Relaxed crystal structures

Pt2Se3 (R-3m), relaxed in rev-vdW-DF2:
{"group": "R-3m", "cell": {"a": 3.776, "c": 49.122}, "sites": [["Pt", "6c", 0, 0, 0.0508], ["Pt", "6c", 0, 0, 0.1506], ["Se", "6c", 0, 0, 0.2559], ["Se", "6c", 0, 0, 0.358], ["Se", "6c", 0, 0, 0.4605]]}

Pt2GaSe2 (P63/mmc), relaxed in rev-vdW-DF2:
{"group": "P6_3/mmc", "cell": {"a": 3.775, "c": 15.405}, "sites": [["Pt", "4e", 0, 0, 0.1607], ["Ga", "2d", "1/3", "2/3", 0.75], ["Se", "4f", "1/3", "2/3", 0.0743]]}

Pt7Se8 (P-3m1), relaxed in rev-vdW-DF2:
{"group": "P-3m1", "cell": {"a": 3.768, "c": 24.364}, "sites": [["Pt", "1a", 0, 0, 0], ["Pt", "2c", 0, 0, 0.2022], ["Pt", "2d", "1/3", "2/3", 0.2677], ["Pt", "2d", "1/3", "2/3", 0.4673], ["Se", "2d", "1/3", "2/3", 0.0534], ["Se", "2d", "1/3", "2/3", 0.8449], ["Se", "2d", "1/3", "2/3", 0.6849], ["Se", "2c", 0, 0, 0.42]]}

PtRhSe2 (R3m), relaxed in rev-vdW-DF2:
{"group": "R3m", "cell": {"a": 3.74, "c": 19.489}, "sites": [["Pt", "3a", 0, 0, 0.375], ["Rh", "3a", 0, 0, 0.6215], ["Se", "3a", 0, 0, 0.0995], ["Se", "3a", 0, 0, 0.9029]]}

PdPtSe2 (R3m), relaxed in rev-vdW-DF2:
{"group": "R3m", "cell": {"a": 3.77, "c": 19.193}, "sites": [["Pt", "3a", 0, 0, 0.375], ["Pd", "3a", 0, 0, 0.6262], ["Se", "3a", 0, 0, 0.101], ["Se", "3a", 0, 0, 0.8996]]}

Pt3TeSe2 (P-3m1), relaxed in rev-vdW-DF2:
{"group": "P-3m1", "cell": {"a": 3.833, "c": 19.681}, "sites": [["Pt", "2d", "1/3", "2/3", 0.9602], ["Pt", "2d", "1/3", "2/3", 0.7004], ["Pt", "2c", 0, 0, 0.3783], ["Te", "2c", 0, 0, 0.109], ["Se", "2d", "1/3", "2/3", 0.2428], ["Se", "2d", "1/3", "2/3", 0.4349]]}

PtSe (R-3m), relaxed in rev-vdW-DF2:
{"group": "R-3m", "cell": {"a": 3.768, "c": 20.519}, "sites": [["Pt", "6c", 0, 0, 0.2945], ["Se", "6c", 0, 0, 0.0948]]}

Pt7Te2Se6 (P-3m1), relaxed in rev-vdW-DF2:
{"group": "P-3m1", "cell": {"a": 3.832, "c": 24.479}, "sites": [["Pt", "1a", 0, 0, 0], ["Pt", "2c", 0, 0, 0.2096], ["Pt", "2d", "1/3", "2/3", 0.2728], ["Pt", "2d", "1/3", "2/3", 0.4683], ["Te", "2d", "1/3", "2/3", 0.0613], ["Se", "2d", "1/3", "2/3", 0.8364], ["Se", "2d", "1/3", "2/3", 0.6817], ["Se", "2c", 0, 0, 0.4229]]}
